Relaxed structures from a DFT study of interstitial H in amorphous Ga-Zn oxide (Ga:Zn = 5:1)

They can include metastable forms and reference structures, such as a clean host or a free molecule. Learned potentials proposed many of the starting structures, and made any amorphous part.

A periodic cell (Ga60HO102Zn12, charge -1), relaxed in r2SCAN:
175
Lattice="12.8269 0 0 0 12.8269 0 0 0 12.8269" pbc="T T T"
O 5.346 6.03 0.187
O 2.46 8.671 0.22
Ga 5.099 12.761 0.227
Ga 1.554 4.108 0.328
O 8.032 5.197 0.412
Ga 8.478 9.193 0.497
O 10.311 8.832 0.615
O 6.67 2.785 0.733
Ga 3.825 9.833 0.723
O 0.013 10.332 0.818
Ga 1.262 11.748 0.795
O 11.284 1.047 0.949
Ga 6.262 4.588 0.891
O 12.553 4.865 1.002
O 12.763 7.623 1.116
O 3.799 0.724 1.331
Ga 5.742 7.732 1.313
Ga 11.013 10.442 1.309
Ga 0.246 1.79 1.409
Ga 3.591 2.501 1.45
O 2.242 5.556 1.4
O 6.382 12.445 1.496
Ga 1.196 9.005 1.552
O 7.453 8.315 1.82
O 2.442 10.732 1.756
O 9.213 10.737 1.833
Zn 7.232 1.309 1.938
O 1.848 2.93 1.99
Ga 8.691 4.797 2.086
Ga 0.654 6.264 2.112
O 0.918 0.172 2.165
O 4.948 9.509 2.186
O 4.625 3.86 2.312
Ga 11.388 4.369 2.378
O 10.122 5.903 2.412
Ga 10.508 1.605 2.525
O 9.689 3.337 2.596
Ga 3.622 5.516 2.586
O 4.758 6.907 2.632
O 6.96 4.883 2.724
O 12.14 2.703 2.781
Zn 5.683 11.264 2.858
O 8.896 0.733 3.027
O 1.583 7.8 3.002
O 11.724 10.656 3.138
Ga 8.847 11.735 3.307
Zn 2.867 0.042 3.518
Ga 7.768 8.956 3.55
Ga 12.702 12.159 3.532
O 12.452 5.538 3.557
O 6.883 2.155 3.693
Ga 5.931 3.699 3.765
Zn 4.578 8.452 3.841
O 11.427 0.58 3.877
Ga 10.668 6.848 3.908
O 7.332 10.789 3.856
Zn 1.908 3.424 3.995
O 9.467 8.381 3.983
O 4.357 11.791 4.148
O 3.075 1.875 4.333
O 2.958 5.149 4.282
O 11.944 8.142 4.264
Ga 10.816 9.655 4.523
O 6.415 8.369 4.609
Ga 8.413 1.82 4.722
Ga 0.914 7.789 4.726
O 1.251 12.196 4.725
O 9.68 11.136 4.843
Ga 11.967 1.975 5.024
O 0.363 3.35 5.167
H 5.472 6.423 5.218
O 3.334 7.897 5.193
O 10.182 2.49 5.294
O 10.537 5.663 5.373
O 5.427 4.039 5.482
Ga 12.372 5.004 5.624
Ga 4.005 6.098 5.554
O 8.277 0.295 5.788
O 1.253 9.292 5.798
Ga 4.884 11.835 5.887
O 0.691 6.439 6.009
Ga 3.596 1.834 6.072
Ga 8.196 11.121 6.082
O 7.864 2.892 6.272
Ga 6.918 7.902 6.306
O 5.067 0.796 6.378
O 7.661 6.156 6.431
O 11.178 9.73 6.402
O 12.118 0.731 6.45
Ga 3.006 9.147 6.518
Ga 0.917 12.697 6.465
Ga 6.872 4.418 6.617
O 8.319 9.145 6.562
O 6.447 11.211 6.715
Zn 10.301 0.109 6.852
Zn 6.893 1.147 6.931
Ga 9.499 5.954 6.924
O 3.961 10.608 6.907
Ga 9.901 3.072 7.045
O 2.326 0.809 7.086
Ga 0.031 9.756 7.062
O 11.691 4.035 7.221
O 3.208 3.072 7.403
O 3.895 6.018 7.439
O 5.64 8.411 7.529
Ga 9.89 8.904 7.506
O 9.28 11.492 7.607
O 0.784 11.311 7.683
Zn 1.134 7.127 7.819
O 9.092 4.455 7.932
O 10.296 7.207 7.858
O 9.918 1.591 8.146
O 2.744 8.245 8.102
Ga 4.145 4.389 8.178
Ga 5.697 10.263 8.219
O 6.024 4.304 8.29
O 12.819 8.651 8.491
Ga 2.346 1.789 8.704
Ga 4.401 7.574 8.687
O 7.025 1.035 8.811
Ga 12.589 4.125 8.825
O 0.95 5.549 8.847
O 10.034 9.488 9.32
O 7.219 10.075 9.342
Ga 8.81 10.91 9.274
O 4.808 11.624 9.277
Ga 8.719 1.135 9.447
O 0.934 2.821 9.496
Ga 1.119 11.492 9.518
O 1.416 0.433 9.731
Zn 5.413 0.543 9.708
O 3.859 1.751 9.831
Zn 9.504 4.16 9.858
O 3.499 4.461 9.935
Ga 11.771 9.26 9.86
Ga 6.495 5.015 9.954
O 5.418 6.53 10.008
O 4.833 9.06 9.962
O 12.228 11.067 10.107
O 11.373 4.224 10.183
Ga 2 5.488 10.33
O 8.192 5.478 10.371
O 2.176 10.314 10.425
O 9.019 12.357 10.389
Ga 3.983 10.608 10.532
O 8.694 2.491 10.731
O 2.865 7.055 10.814
Ga 0.473 1.581 10.921
O 11.45 1.08 10.991
Ga 4.199 3.096 11.017
Zn 6.724 9.17 10.999
O 5.994 3.626 11.102
O 12.52 8.361 11.238
Zn 1.656 8.578 11.275
Ga 11.819 12.149 11.544
O 5.863 0.872 11.648
Ga 4.56 7.045 11.6
O 0.862 5.024 11.655
Ga 7.183 2.206 11.872
Ga 8.722 6.296 11.93
Ga 11.743 4.71 11.982
O 10.603 6.279 12.014
O 7.996 7.957 11.951
O 0.692 12.602 12.143
Ga 10.296 1.862 12.31
O 7.704 10.536 12.289
O 4.274 11.216 12.318
Ga 8.742 12.019 12.273
O 0.661 2.482 12.542
O 5.158 8.548 12.545
O 3.364 3.377 12.623
Ga 11.517 7.727 12.645
O 10.519 11.441 12.551
O 10.498 3.586 12.733
O 8.631 0.967 12.802

A periodic cell (Ga60HO102Zn12, charge -1), relaxed in HSE06:
175
Lattice="12.8269 0 0 0 12.8269 0 0 0 12.8269" pbc="T T T"
O 5.361 6.028 0.174
O 2.457 8.687 0.222
Ga 5.109 12.761 0.203
Ga 1.54 4.109 0.332
O 8.051 5.211 0.404
Ga 8.486 9.201 0.496
O 10.319 8.841 0.601
O 6.685 2.795 0.714
Ga 3.826 9.835 0.721
Ga 1.264 11.75 0.825
Ga 6.287 4.597 0.869
O 0.013 10.338 0.855
O 11.299 1.049 0.979
O 12.545 4.865 0.998
O 12.772 7.623 1.104
O 3.804 0.751 1.246
Ga 5.743 7.735 1.302
Ga 11.011 10.441 1.32
Ga 0.26 1.793 1.431
Ga 3.591 2.511 1.421
O 2.229 5.548 1.413
O 6.365 12.462 1.5
Ga 1.2 9.006 1.554
O 7.449 8.323 1.808
O 2.447 10.727 1.757
Zn 7.227 1.319 1.936
O 9.216 10.712 1.852
O 1.857 2.926 1.993
Ga 8.704 4.801 2.073
Ga 0.65 6.271 2.11
O 0.916 0.168 2.194
O 4.948 9.505 2.177
O 4.625 3.852 2.311
Ga 11.4 4.378 2.388
O 10.124 5.902 2.428
Ga 10.515 1.617 2.544
O 9.707 3.347 2.577
Ga 3.626 5.504 2.577
O 4.754 6.899 2.607
O 6.971 4.877 2.698
O 12.148 2.714 2.785
Zn 5.67 11.265 2.852
O 8.903 0.733 3.027
O 1.562 7.808 3.006
O 11.704 10.675 3.152
Ga 8.835 11.735 3.302
Ga 7.771 8.963 3.533
Ga 12.683 12.167 3.548
Zn 2.826 0.019 3.607
O 12.453 5.552 3.552
O 6.9 2.173 3.687
Ga 5.943 3.711 3.749
Zn 4.603 8.428 3.836
O 7.324 10.787 3.838
O 11.433 0.604 3.895
Ga 10.662 6.853 3.914
Zn 1.912 3.424 4.002
O 9.463 8.382 3.984
O 4.35 11.787 4.158
O 2.972 5.144 4.274
O 11.931 8.15 4.265
O 3.035 1.854 4.376
Ga 10.801 9.66 4.522
O 6.437 8.359 4.602
Ga 8.409 1.819 4.727
Ga 0.892 7.791 4.725
O 9.66 11.132 4.838
O 1.214 12.178 4.761
Ga 11.959 1.991 5.047
O 0.349 3.364 5.163
H 5.482 6.421 5.171
O 3.35 7.898 5.191
O 10.171 2.499 5.296
O 10.541 5.674 5.381
O 5.449 4.055 5.462
Ga 4.015 6.098 5.538
Ga 12.365 5.009 5.633
O 8.268 0.296 5.783
O 1.257 9.273 5.815
Ga 4.884 11.818 5.892
O 0.68 6.442 6.005
Ga 3.578 1.812 6.101
Ga 8.197 11.122 6.085
O 7.858 2.893 6.275
Ga 6.934 7.906 6.3
O 5.05 0.778 6.377
O 7.662 6.158 6.429
O 11.183 9.738 6.395
O 12.107 0.747 6.464
Ga 3.012 9.128 6.521
Ga 0.894 12.705 6.495
Ga 6.872 4.424 6.612
O 8.327 9.149 6.563
O 6.447 11.197 6.705
Zn 10.287 0.123 6.864
Zn 6.878 1.151 6.919
Ga 9.496 5.96 6.926
O 3.965 10.589 6.905
Ga 9.89 3.076 7.047
O 2.302 0.811 7.117
Ga 0.031 9.759 7.06
O 11.691 4.029 7.223
O 3.223 3.055 7.424
O 3.922 6.01 7.416
O 5.66 8.41 7.528
Ga 9.898 8.912 7.499
O 9.28 11.492 7.601
O 0.763 11.314 7.698
Zn 1.128 7.121 7.819
O 9.096 4.462 7.924
O 10.283 7.217 7.852
O 9.9 1.6 8.146
O 2.76 8.218 8.098
Ga 4.148 4.391 8.171
Ga 5.709 10.26 8.218
O 6.024 4.306 8.285
O 12.815 8.652 8.483
Ga 2.341 1.79 8.732
Ga 4.423 7.569 8.671
O 7.014 1.001 8.792
Ga 12.584 4.124 8.829
O 0.947 5.543 8.852
O 10.048 9.502 9.305
O 7.228 10.076 9.338
Ga 8.813 10.91 9.265
O 4.815 11.607 9.277
Ga 8.695 1.136 9.439
O 0.916 2.808 9.501
Ga 1.121 11.492 9.531
Zn 5.405 0.537 9.711
O 1.415 0.429 9.757
O 3.849 1.749 9.858
Zn 9.492 4.156 9.86
O 3.482 4.46 9.918
Ga 6.491 5.011 9.949
Ga 11.776 9.26 9.855
O 5.401 6.516 9.999
O 4.843 9.047 9.961
O 12.24 11.057 10.13
O 11.364 4.247 10.172
Ga 1.992 5.487 10.336
O 8.181 5.484 10.372
O 2.188 10.309 10.409
O 9.023 12.357 10.371
Ga 3.992 10.592 10.528
O 8.645 2.501 10.69
O 2.854 7.037 10.847
Ga 0.473 1.578 10.937
O 11.463 1.065 11.015
Ga 4.185 3.119 11.014
Zn 6.739 9.174 10.998
O 5.976 3.632 11.097
O 12.516 8.363 11.234
Zn 1.659 8.579 11.279
O 5.907 0.849 11.634
Ga 4.56 7.043 11.593
Ga 11.839 12.136 11.566
O 0.851 5.004 11.652
Ga 7.185 2.211 11.857
Ga 8.728 6.306 11.917
O 8.011 7.967 11.947
Ga 11.735 4.712 11.973
O 10.605 6.284 12.017
Ga 8.757 12.027 12.246
O 0.703 12.587 12.166
Ga 10.329 1.84 12.343
O 7.725 10.546 12.289
O 4.291 11.201 12.309
O 5.152 8.538 12.541
O 0.669 2.468 12.558
O 3.35 3.407 12.613
Ga 11.521 7.73 12.642
O 10.526 11.458 12.571
O 10.497 3.574 12.695
O 8.657 0.971 12.775

A periodic cell (Ga60HO102Zn12, charge -1), relaxed in r2SCAN:
175
Lattice="12.8269 0 0 0 12.8269 0 0 0 12.8269" pbc="T T T"
O 5.48 6.029 0.119
O 2.463 8.727 0.225
Ga 1.584 4.015 0.309
Ga 5.04 12.733 0.284
O 8.177 5.234 0.397
Ga 8.468 9.2 0.532
O 10.314 8.865 0.554
O 6.767 2.758 0.74
Ga 6.421 4.572 0.759
Ga 3.857 9.797 0.816
O 0.013 10.342 0.768
Ga 1.25 11.772 0.81
O 0.021 7.634 0.956
O 11.283 1.165 1.109
O 12.405 4.77 1.106
O 2.33 5.535 1.238
Ga 5.832 7.544 1.311
Ga 11.012 10.459 1.268
O 3.746 0.704 1.407
O 6.349 12.489 1.542
Ga 0.212 1.902 1.576
Ga 3.592 2.49 1.564
Ga 1.21 9.047 1.574
O 7.468 8.284 1.843
O 9.212 10.746 1.813
O 2.422 10.769 1.787
Ga 0.724 6.241 1.881
O 1.824 2.972 2.027
Zn 7.107 1.365 2.054
Ga 8.825 4.98 2.109
O 0.877 0.206 2.175
O 4.646 3.868 2.323
O 4.931 9.56 2.31
Ga 3.609 5.491 2.533
Ga 10.436 1.741 2.644
O 9.747 3.473 2.618
O 7.025 5.011 2.6
O 4.791 6.843 2.65
O 10.164 6.083 2.688
Zn 5.646 11.301 2.902
O 8.818 0.809 3.015
Ga 11.469 4.595 2.957
O 1.63 7.83 2.95
O 12.146 2.772 3.056
O 11.755 10.636 3.071
Ga 8.78 11.781 3.258
Zn 2.806 0.049 3.431
O 0.284 5.547 3.517
Ga 12.649 12.179 3.525
Ga 7.716 8.935 3.587
O 6.81 2.337 3.719
Ga 6.008 3.953 3.726
Zn 4.618 8.427 3.808
O 7.297 10.757 3.842
O 11.359 0.569 3.896
Zn 1.769 3.537 4.005
O 9.409 8.465 4.071
O 4.291 11.862 4.117
O 2.937 1.895 4.298
O 3.044 5.093 4.266
O 11.859 8.045 4.317
Ga 10.813 9.701 4.402
Ga 10.428 6.851 4.467
Ga 0.755 7.407 4.555
O 6.459 8.164 4.659
O 1.2 12.109 4.708
Ga 8.291 1.859 4.787
O 9.654 11.2 4.771
O 10.95 5.062 4.876
Ga 11.936 1.962 5.039
O 3.792 7.686 5.327
O 10.1 2.37 5.433
O 0.443 3.211 5.4
O 5.645 4.776 5.362
O 7.885 0.268 5.586
Ga 4.084 5.876 5.585
O 1.387 8.922 5.695
Ga 12.468 4.822 5.89
Ga 4.751 11.821 5.859
Ga 3.389 1.778 6.041
Ga 8.128 11.249 5.983
O 0.738 6.28 6.087
O 7.546 2.846 6.246
O 11.294 9.908 6.246
O 4.86 0.766 6.405
Ga 6.915 8.065 6.419
Ga 0.892 12.589 6.444
O 12.152 0.708 6.476
O 10.162 7.143 6.462
Ga 3.102 8.957 6.488
O 8.29 9.319 6.615
O 6.343 11.176 6.622
Ga 7.019 4.508 6.826
Ga 0.159 9.59 6.844
O 3.829 10.566 6.833
Zn 6.682 1.155 6.89
Zn 10.455 0.114 7
O 7.438 6.376 6.978
O 2.212 0.783 7.113
Ga 9.971 3.142 7.134
Ga 10.011 8.873 7.116
O 3.163 3.055 7.396
O 11.669 4.011 7.424
O 4.067 5.918 7.445
O 9.191 11.673 7.521
O 5.572 8.531 7.603
O 0.848 11.137 7.593
O 8.876 4.45 7.746
Ga 9.174 6.245 7.784
Zn 1.215 7.029 7.827
O 2.805 8.137 8.13
O 9.862 1.615 8.173
Ga 5.691 10.356 8.163
Ga 4.145 4.291 8.261
O 12.69 8.462 8.253
O 6.008 4.121 8.385
O 6.91 0.666 8.706
Ga 2.302 1.743 8.727
Ga 4.468 7.495 8.705
O 1.012 5.48 8.911
Ga 12.622 4.088 9.007
O 10.089 9.384 8.955
H 9.543 7.012 9.056
Ga 8.82 10.795 9.071
Ga 8.581 0.977 9.319
O 7.187 10.077 9.31
O 4.719 11.478 9.322
Ga 1.172 11.398 9.417
O 0.938 2.747 9.622
O 1.395 0.341 9.7
Zn 5.326 0.438 9.729
Ga 11.792 9.192 9.664
O 3.839 1.71 9.823
O 3.478 4.389 9.997
Ga 6.484 4.899 10.021
O 5.435 6.441 10
O 12.239 10.987 9.973
O 11.36 4.374 10.246
O 4.814 8.86 10.248
O 9.066 12.21 10.26
Zn 9.538 3.856 10.439
O 8.207 5.323 10.41
Ga 2.022 5.464 10.43
O 2.157 10.217 10.392
O 8.329 2.367 10.496
Ga 3.957 10.471 10.628
O 2.857 7.022 10.898
O 11.475 0.988 11.016
Ga 0.513 1.459 11.017
Zn 6.761 9.213 11.001
Ga 4.186 3.015 11.069
O 12.472 8.341 11.109
O 5.937 3.619 11.256
Zn 1.611 8.525 11.33
Ga 11.863 12.024 11.438
Ga 4.612 7.199 11.545
O 5.756 0.835 11.674
O 0.839 4.987 11.726
Ga 7.152 2.078 11.894
Ga 8.738 6.326 11.865
O 8.016 7.981 11.92
Ga 11.702 4.676 12.129
O 10.598 6.271 12.075
Ga 8.768 11.954 12.127
O 0.708 12.547 12.1
O 7.679 10.526 12.299
Ga 10.379 1.687 12.402
O 10.265 3.475 12.362
O 4.248 11.181 12.371
O 10.551 11.48 12.528
O 0.586 2.437 12.618
Ga 11.514 7.758 12.582
O 8.666 0.889 12.661
O 3.325 3.226 12.662
O 5.171 8.546 12.73

A periodic cell (Ga60HO102Zn12, charge -1), relaxed in HSE06:
175
Lattice="12.8269 0 0 0 12.8269 0 0 0 12.8269" pbc="T T T"
O 5.503 6.024 0.11
O 2.454 8.741 0.221
Ga 1.569 4.016 0.321
Ga 5.037 12.729 0.278
O 8.197 5.244 0.409
O 10.316 8.87 0.547
Ga 8.472 9.201 0.53
O 6.77 2.768 0.725
Ga 6.448 4.581 0.761
Ga 3.852 9.796 0.812
O 0.007 10.345 0.793
Ga 1.242 11.772 0.825
O 0.024 7.635 0.947
O 11.278 1.177 1.118
O 12.417 4.772 1.1
O 2.322 5.527 1.253
Ga 5.832 7.542 1.3
Ga 11.006 10.458 1.274
O 3.751 0.714 1.386
Ga 3.588 2.493 1.541
O 6.335 12.496 1.542
Ga 0.209 1.903 1.584
Ga 1.21 9.05 1.57
O 7.46 8.295 1.835
O 9.213 10.738 1.82
O 2.418 10.766 1.779
Ga 0.723 6.251 1.881
Zn 7.116 1.365 2.043
O 1.829 2.964 2.032
Ga 8.832 4.978 2.12
O 0.865 0.205 2.183
O 4.637 3.855 2.331
O 4.923 9.561 2.301
Ga 3.611 5.479 2.532
O 9.754 3.476 2.621
O 7.031 4.996 2.597
O 4.791 6.831 2.631
Ga 10.436 1.747 2.651
O 10.165 6.078 2.699
O 1.614 7.841 2.95
Zn 5.644 11.296 2.899
O 8.824 0.804 3.019
Ga 11.474 4.601 2.962
O 12.146 2.782 3.054
O 11.736 10.655 3.079
Ga 8.782 11.779 3.257
Zn 2.802 0.044 3.467
O 0.262 5.578 3.512
Ga 12.64 12.186 3.533
Ga 7.721 8.943 3.576
O 6.822 2.338 3.708
Ga 6.008 3.943 3.718
Zn 4.633 8.409 3.796
O 7.301 10.76 3.832
O 11.364 0.587 3.899
Zn 1.791 3.511 4.018
O 9.408 8.465 4.066
O 4.296 11.858 4.126
O 2.935 1.878 4.335
O 3.043 5.091 4.263
O 11.853 8.056 4.319
Ga 10.806 9.702 4.403
Ga 10.434 6.856 4.466
Ga 0.741 7.41 4.55
O 6.467 8.177 4.649
O 1.182 12.116 4.721
Ga 8.283 1.858 4.793
O 9.646 11.195 4.771
O 10.951 5.07 4.88
Ga 11.928 1.973 5.044
O 5.641 4.774 5.342
O 3.804 7.681 5.324
O 10.092 2.377 5.439
O 0.431 3.22 5.39
O 7.899 0.27 5.599
Ga 4.086 5.872 5.575
O 1.387 8.915 5.707
Ga 12.466 4.827 5.888
Ga 4.755 11.803 5.863
Ga 8.134 11.248 5.986
Ga 3.391 1.759 6.072
O 0.729 6.284 6.081
O 7.518 2.846 6.233
O 11.296 9.901 6.243
O 4.854 0.741 6.417
Ga 6.92 8.069 6.405
O 12.142 0.717 6.473
O 10.163 7.152 6.459
Ga 3.103 8.941 6.486
Ga 0.878 12.601 6.455
O 8.293 9.316 6.611
O 6.35 11.169 6.622
Ga 7.011 4.508 6.81
Ga 0.16 9.599 6.844
O 3.842 10.541 6.827
Zn 6.677 1.15 6.892
O 7.434 6.372 6.935
Zn 10.435 0.14 6.999
O 2.196 0.786 7.135
Ga 9.982 3.152 7.137
Ga 10.012 8.877 7.114
O 3.178 3.038 7.415
O 11.677 4.011 7.427
O 4.071 5.908 7.431
O 9.2 11.665 7.518
O 5.592 8.524 7.607
O 0.835 11.147 7.598
O 8.872 4.457 7.711
Ga 9.156 6.25 7.753
Zn 1.206 7.026 7.825
O 2.819 8.115 8.123
O 9.848 1.63 8.175
Ga 5.708 10.347 8.163
Ga 4.147 4.293 8.259
O 12.7 8.475 8.254
O 6.009 4.139 8.376
O 6.909 0.686 8.714
Ga 2.296 1.742 8.747
Ga 4.482 7.488 8.693
O 1.008 5.482 8.921
Ga 12.621 4.092 9.014
H 9.478 7.033 9.034
O 10.098 9.387 8.95
Ga 8.83 10.798 9.067
Ga 8.577 0.985 9.325
O 7.204 10.075 9.304
O 4.738 11.463 9.323
Ga 1.169 11.402 9.422
O 0.922 2.738 9.623
O 1.391 0.339 9.72
Zn 5.322 0.432 9.732
Ga 11.796 9.195 9.661
O 3.827 1.703 9.843
O 3.47 4.388 9.987
Ga 6.484 4.896 10.019
O 5.425 6.431 9.995
O 12.245 10.984 9.988
O 11.36 4.385 10.245
O 4.826 8.852 10.248
O 9.064 12.212 10.252
O 8.201 5.321 10.425
Ga 2.021 5.464 10.434
O 2.169 10.219 10.374
O 8.338 2.364 10.51
Zn 9.538 3.861 10.461
Ga 3.966 10.462 10.623
O 2.854 7.014 10.914
O 11.478 0.982 11.033
Ga 0.508 1.457 11.028
Zn 6.782 9.212 10.991
Ga 4.175 3.024 11.066
O 12.467 8.348 11.108
O 5.929 3.603 11.228
Zn 1.614 8.532 11.324
Ga 11.87 12.022 11.449
Ga 4.611 7.198 11.537
O 5.768 0.82 11.674
O 0.841 4.972 11.722
Ga 7.143 2.075 11.886
Ga 8.744 6.329 11.87
O 8.021 7.979 11.925
Ga 11.707 4.684 12.126
O 10.604 6.278 12.073
Ga 8.778 11.956 12.118
O 0.708 12.538 12.111
O 7.699 10.525 12.293
Ga 10.379 1.685 12.411
O 10.286 3.471 12.357
O 4.256 11.172 12.365
O 10.555 11.485 12.534
O 0.595 2.426 12.63
Ga 11.517 7.765 12.58
O 8.671 0.884 12.655
O 3.316 3.24 12.656
O 5.154 8.531 12.73

A periodic cell (Ga60HO102Zn12, charge -1), relaxed in r2SCAN:
175
Lattice="12.8269 0 0 0 12.8269 0 0 0 12.8269" pbc="T T T"
O 5.388 6.052 0.128
O 2.46 8.683 0.235
Ga 5.055 12.754 0.243
Ga 1.531 4.065 0.297
O 8.102 5.152 0.301
Ga 8.474 9.165 0.54
O 6.683 2.772 0.727
Ga 6.318 4.586 0.729
O 10.307 8.788 0.659
Ga 3.851 9.799 0.785
Ga 1.257 11.689 0.82
O 0.006 10.28 0.879
O 11.217 0.971 0.955
O 12.525 4.859 0.988
O 12.794 7.598 1.088
Ga 0.189 1.732 1.328
Ga 5.784 7.599 1.329
Ga 11.003 10.424 1.32
O 3.765 0.711 1.368
O 2.222 5.531 1.367
Ga 3.592 2.498 1.451
O 6.355 12.483 1.504
Ga 1.206 8.973 1.586
O 2.448 10.713 1.808
O 9.204 10.75 1.817
O 1.822 2.899 1.923
O 7.46 8.257 1.852
Zn 7.148 1.351 2.012
Ga 8.728 4.796 2
Ga 0.638 6.227 2.089
O 0.888 0.152 2.161
O 4.611 3.864 2.308
O 4.944 9.508 2.27
Ga 11.389 4.359 2.395
Ga 10.487 1.61 2.544
Ga 3.593 5.485 2.545
O 10.123 5.907 2.458
O 9.669 3.351 2.649
O 6.981 4.992 2.559
O 12.126 2.683 2.682
O 4.771 6.838 2.672
Zn 5.671 11.267 2.848
O 8.837 0.76 3.027
O 1.587 7.752 3.034
O 11.681 10.678 3.157
Ga 8.782 11.741 3.291
Zn 2.851 0.022 3.41
Ga 12.67 12.176 3.544
O 12.476 5.512 3.561
Ga 7.724 8.911 3.591
O 6.833 2.33 3.711
Ga 5.981 3.928 3.7
Zn 4.629 8.433 3.832
O 7.296 10.732 3.814
O 11.421 0.615 3.919
Zn 1.824 3.357 3.898
Ga 10.595 6.846 3.987
O 9.433 8.395 4.051
O 4.356 11.853 4.111
O 2.941 5.074 4.248
O 2.996 1.838 4.304
O 11.893 8.148 4.256
Ga 10.771 9.703 4.538
Ga 8.348 1.871 4.732
Ga 0.801 7.696 4.704
O 6.432 8.207 4.669
O 1.23 12.125 4.725
O 9.641 11.199 4.836
Ga 11.914 1.946 5.141
O 0.326 3.299 5.096
O 10.115 2.461 5.327
O 5.576 4.768 5.321
O 3.648 7.72 5.287
O 10.599 5.733 5.509
Ga 3.997 5.888 5.547
Ga 12.365 4.936 5.632
O 7.977 0.34 5.673
O 1.34 9.112 5.823
Ga 4.875 11.873 5.842
Ga 3.477 1.783 6.046
O 0.718 6.36 6.003
Ga 8.217 11.297 6.112
O 7.734 2.993 6.243
O 4.984 0.825 6.385
Ga 7.002 8.044 6.403
O 11.194 9.742 6.401
O 12.188 0.703 6.532
Ga 3.124 9.046 6.495
Ga 0.955 12.599 6.468
O 7.707 6.36 6.646
O 8.31 9.358 6.625
Ga 7.055 4.641 6.725
O 6.424 11.268 6.697
O 3.934 10.609 6.812
Zn 6.797 1.265 6.941
Ga 9.888 3.159 7.035
Ga 0.071 9.67 7.033
O 2.273 0.812 7.116
Zn 10.549 0.127 7.213
O 11.73 3.811 7.151
Ga 9.802 6.249 7.225
O 3.213 3.11 7.325
O 4.059 5.976 7.403
Ga 9.889 8.656 7.358
O 5.639 8.513 7.583
O 0.816 11.22 7.692
O 9.237 11.718 7.662
Zn 1.285 7.074 7.77
O 9.086 4.577 7.873
O 2.83 8.21 8.114
O 9.835 1.687 8.18
Ga 4.192 4.34 8.198
Ga 5.737 10.35 8.167
O 6.071 4.251 8.298
O 12.74 8.513 8.437
O 11.277 6.018 8.498
H 11.747 6.853 8.626
Ga 2.262 1.858 8.689
Ga 4.482 7.55 8.695
O 6.94 1.005 8.814
Ga 12.437 4.371 8.797
O 1.081 5.533 8.821
O 10.047 9.39 9.178
Ga 8.84 10.83 9.211
O 7.199 10.091 9.35
O 4.766 11.523 9.303
Ga 8.642 1.073 9.436
O 0.884 2.937 9.407
Ga 1.114 11.536 9.546
O 1.262 0.505 9.693
Zn 5.326 0.49 9.689
O 3.812 1.744 9.772
Zn 9.506 4.091 9.824
Ga 11.774 9.296 9.817
O 3.54 4.422 9.937
Ga 6.51 4.984 9.965
O 5.437 6.493 9.988
O 12.193 11.094 10.054
O 4.795 8.905 10.205
O 11.374 3.947 10.269
O 8.223 5.469 10.311
Ga 2.039 5.443 10.352
O 2.15 10.297 10.404
O 8.987 12.285 10.362
Ga 3.961 10.524 10.59
O 8.641 2.45 10.711
Ga 0.284 1.777 10.755
O 2.849 7.027 10.861
O 11.385 1.042 10.997
Ga 4.213 3.033 11.017
Zn 6.756 9.21 11.033
O 5.995 3.633 11.152
O 12.492 8.404 11.222
Zn 1.637 8.547 11.3
Ga 4.585 7.201 11.536
O 5.74 0.908 11.643
O 0.846 4.999 11.638
Ga 11.856 12.142 11.567
Ga 7.167 2.14 11.876
Ga 8.761 6.302 11.856
O 8.019 7.953 11.945
Ga 11.71 4.645 12.007
O 10.638 6.263 11.969
Ga 8.767 11.963 12.247
O 0.726 12.507 12.152
Ga 10.241 1.831 12.321
O 7.687 10.508 12.33
O 4.254 11.192 12.352
O 0.579 2.469 12.475
O 10.537 11.366 12.509
O 3.349 3.329 12.604
Ga 11.524 7.722 12.639
O 5.179 8.563 12.684
O 8.592 0.91 12.757
O 10.458 3.543 12.802
